Relaxed structures: F-43m CuBr(110) on Pna21 CdP2(100)

4 cells of CuBr(110) on 3 of CdP2(100), with [001] along [010]; the film is strained by −2.5% and −3.9% in the plane and +4.0% along its normal. The learned potential PET-MAD placed the film on the substrate, for up to three pairs of terminations. DFT then relaxed up to 6 Å on each side of the interface, with the rest of the substrate held and the rest of the film rigid, and the same atoms of each slab alone.

The interface (48 Br, 24 Cd, 48 Cu and 48 P atoms), relaxed in r2SCAN+rVV10:
168
Lattice="0 5.4024 0 -15.5102 0 0 0 0 56" pbc="T T F"
P -10.988 2.498 6.787
P -5.818 2.498 6.787
P -0.648 2.498 6.787
Cd -12.715 0.645 7.073
Cd -7.545 0.645 7.073
Cd -2.375 0.645 7.073
P -12.099 3.843 8.08
P -6.929 3.843 8.08
P -1.759 3.843 8.08
P -14.8 1.497 8.232
P -9.63 1.497 8.232
P -4.46 1.497 8.232
P -13.722 3.017 9.338
P -8.552 3.017 9.338
P -3.382 3.017 9.338
Cd -15.496 4.845 9.678
Cd -10.326 4.845 9.678
Cd -5.156 4.845 9.678
Cd -12.922 2.16 11.572
Cd -7.752 2.16 11.572
Cd -2.582 2.16 11.572
P -11.135 0.318 11.907
P -5.965 0.318 11.907
P -0.795 0.318 11.907
P -12.153 4.176 13.03
P -6.983 4.176 13.03
P -1.813 4.176 13.03
P -14.738 1.226 13.155
P -9.568 1.226 13.155
P -4.398 1.226 13.155
P -13.72 5.085 14.278
P -8.55 5.085 14.278
P -3.38 5.085 14.278
Cd -15.507 3.242 14.613
Cd -10.337 3.242 14.613
Cd -5.167 3.242 14.613
Cd -12.922 0.541 16.531
Cd -7.752 0.541 16.531
Cd -2.582 0.541 16.531
P -11.135 2.384 16.866
P -5.965 2.384 16.866
P -0.795 2.384 16.866
P -12.153 3.927 17.99
P -6.983 3.927 17.99
P -1.813 3.927 17.99
P -14.738 1.475 18.114
P -9.568 1.475 18.114
P -4.398 1.475 18.114
P -13.72 3.019 19.238
P -8.55 3.019 19.238
P -3.38 3.019 19.238
Cd -15.507 4.861 19.573
Cd -10.337 4.861 19.573
Cd -5.167 4.861 19.573
Cd -12.898 2.142 21.45
Cd -7.705 2.159 21.499
Cd -2.631 2.159 21.477
P -11.14 0.304 21.792
P -0.843 0.319 21.774
P -5.926 0.295 21.889
P -12.221 4.193 22.898
P -1.895 4.207 22.921
P -14.735 1.192 22.971
P -9.526 1.15 23.029
P -6.968 4.172 23.018
P -4.392 1.303 23.123
Cd -15.437 3.284 24.212
P -13.713 5.139 24.226
Cd -10.337 3.186 24.288
P -8.601 5.03 24.256
P -3.176 5.339 24.301
Cd -5.194 3.242 24.621
Cu -2.037 1.181 25.72
Cu -13.208 0.767 26.066
Cu -8.322 0.22 26.339
Cu -3.667 4.68 26.345
Br -7.352 2.449 26.364
Br -15.439 2.09 26.634
Br -11.391 2.262 26.585
Br -3.695 2.412 27.026
Br -5.592 5.239 28.236
Cu -7.544 3.782 28.289
Br -13.382 5.075 28.39
Br -1.683 5.089 28.372
Cu -15.294 3.595 28.526
Cu -11.381 3.71 28.485
Br -9.471 5.211 28.469
Cu -3.71 4.631 29.614
Cu -5.539 0.868 30.389
Cu -1.843 0.883 30.401
Cu -13.352 0.968 30.405
Cu -9.368 1.121 30.521
Br -7.42 2.524 30.463
Br -15.345 2.371 30.594
Br -11.414 2.443 30.552
Br -3.674 2.451 30.611
Cu -15.291 3.758 32.574
Cu -11.413 3.758 32.574
Cu -7.536 3.758 32.574
Cu -3.658 3.758 32.574
Br -13.352 5.204 32.573
Br -9.475 5.204 32.573
Br -5.597 5.204 32.573
Br -1.719 5.204 32.573
Cu -13.352 1.057 34.641
Cu -9.475 1.057 34.641
Cu -5.597 1.057 34.641
Cu -1.719 1.057 34.641
Br -15.291 2.503 34.64
Br -11.413 2.503 34.64
Br -7.536 2.503 34.64
Br -3.658 2.503 34.64
Cu -15.291 3.758 36.708
Cu -11.413 3.758 36.708
Cu -7.536 3.758 36.708
Cu -3.658 3.758 36.708
Br -13.352 5.204 36.707
Br -9.475 5.204 36.707
Br -5.597 5.204 36.707
Br -1.719 5.204 36.707
Cu -13.352 1.057 38.775
Cu -9.475 1.057 38.775
Cu -5.597 1.057 38.775
Cu -1.719 1.057 38.775
Br -15.291 2.503 38.775
Br -11.413 2.503 38.775
Br -7.536 2.503 38.775
Br -3.658 2.503 38.775
Cu -15.291 3.758 40.843
Cu -11.413 3.758 40.843
Cu -7.536 3.758 40.843
Cu -3.658 3.758 40.843
Br -13.352 5.204 40.842
Br -9.475 5.204 40.842
Br -5.597 5.204 40.842
Br -1.719 5.204 40.842
Cu -13.352 1.057 42.91
Cu -9.475 1.057 42.91
Cu -5.597 1.057 42.91
Cu -1.719 1.057 42.91
Br -15.291 2.503 42.909
Br -11.413 2.503 42.909
Br -7.536 2.503 42.909
Br -3.658 2.503 42.909
Br -13.349 4.997 44.802
Br -9.472 4.997 44.802
Br -5.594 4.997 44.802
Br -1.717 4.997 44.802
Cu -15.289 3.659 45.306
Cu -11.411 3.659 45.306
Cu -7.533 3.659 45.306
Cu -3.656 3.659 45.306
Br -15.284 1.991 46.959
Br -11.406 1.991 46.959
Br -7.528 1.991 46.959
Br -3.651 1.991 46.959
Cu -13.344 0.339 47.09
Cu -9.467 0.339 47.09
Cu -5.589 0.339 47.09
Cu -1.712 0.339 47.09
Cu -15.28 4.193 47.943
Cu -11.402 4.193 47.943
Cu -7.525 4.193 47.943
Cu -3.647 4.193 47.943
Br -13.343 4.8 49.25
Br -9.466 4.8 49.25
Br -5.588 4.8 49.25
Br -1.711 4.8 49.25

The strained slab of F-43m CuBr(110) alone (48 Br and 48 Cu atoms), relaxed in r2SCAN+rVV10:
96
Lattice="0 5.4024 0 -15.5102 0 0 0 0 38.4" pbc="T T F"
Br -15.316 2.086 7.681
Br -11.439 2.087 7.681
Br -7.56 2.085 7.683
Br -3.684 2.085 7.683
Cu -13.377 1.452 8.995
Cu -9.499 1.453 8.996
Cu -5.622 1.454 9
Cu -1.744 1.453 8.997
Cu -15.316 2.971 9.86
Cu -11.439 2.969 9.861
Cu -7.561 2.974 9.86
Cu -3.682 2.971 9.861
Br -13.378 4.661 9.966
Br -9.501 4.662 9.967
Br -5.623 4.661 9.967
Br -1.745 4.661 9.965
Cu -13.383 0.926 11.624
Cu -9.504 0.926 11.624
Cu -5.626 0.924 11.626
Cu -1.749 0.924 11.625
Br -15.321 2.276 12.145
Br -11.443 2.276 12.145
Br -7.565 2.276 12.145
Br -3.687 2.276 12.145
Cu -15.318 3.74 14.036
Cu -11.44 3.74 14.036
Cu -7.563 3.74 14.036
Cu -3.685 3.74 14.036
Br -13.379 5.186 14.035
Br -9.501 5.186 14.035
Br -5.624 5.186 14.035
Br -1.746 5.186 14.035
Cu -13.379 1.039 16.103
Cu -9.501 1.039 16.103
Cu -5.624 1.039 16.103
Cu -1.746 1.039 16.103
Br -15.318 2.485 16.102
Br -11.44 2.485 16.102
Br -7.563 2.485 16.102
Br -3.685 2.485 16.102
Cu -15.318 3.74 18.17
Cu -11.44 3.74 18.17
Cu -7.563 3.74 18.17
Cu -3.685 3.74 18.17
Br -13.379 5.186 18.169
Br -9.501 5.186 18.169
Br -5.624 5.186 18.169
Br -1.746 5.186 18.169
Cu -13.379 1.039 20.237
Cu -9.501 1.039 20.237
Cu -5.624 1.039 20.237
Cu -1.746 1.039 20.237
Br -15.318 2.485 20.236
Br -11.44 2.485 20.236
Br -7.563 2.485 20.236
Br -3.685 2.485 20.236
Cu -15.318 3.74 22.304
Cu -11.44 3.74 22.304
Cu -7.563 3.74 22.304
Cu -3.685 3.74 22.304
Br -13.379 5.186 22.304
Br -9.501 5.186 22.304
Br -5.624 5.186 22.304
Br -1.746 5.186 22.304
Cu -13.379 1.039 24.372
Cu -9.501 1.039 24.372
Cu -5.624 1.039 24.372
Cu -1.746 1.039 24.372
Br -15.318 2.485 24.371
Br -11.44 2.485 24.371
Br -7.563 2.485 24.371
Br -3.685 2.485 24.371
Br -13.376 4.979 26.264
Br -9.499 4.979 26.264
Br -5.621 4.979 26.264
Br -1.744 4.979 26.264
Cu -15.315 3.642 26.767
Cu -11.438 3.642 26.767
Cu -7.56 3.642 26.767
Cu -3.683 3.642 26.767
Br -15.31 1.973 28.421
Br -11.433 1.973 28.421
Br -7.555 1.973 28.421
Br -3.678 1.973 28.421
Cu -13.371 0.322 28.552
Cu -9.493 0.322 28.552
Cu -5.616 0.322 28.552
Cu -1.738 0.322 28.552
Cu -15.307 4.175 29.405
Cu -11.429 4.175 29.405
Cu -7.552 4.175 29.405
Cu -3.674 4.175 29.405
Br -13.37 4.782 30.712
Br -9.492 4.782 30.712
Br -5.615 4.782 30.712
Br -1.737 4.782 30.712
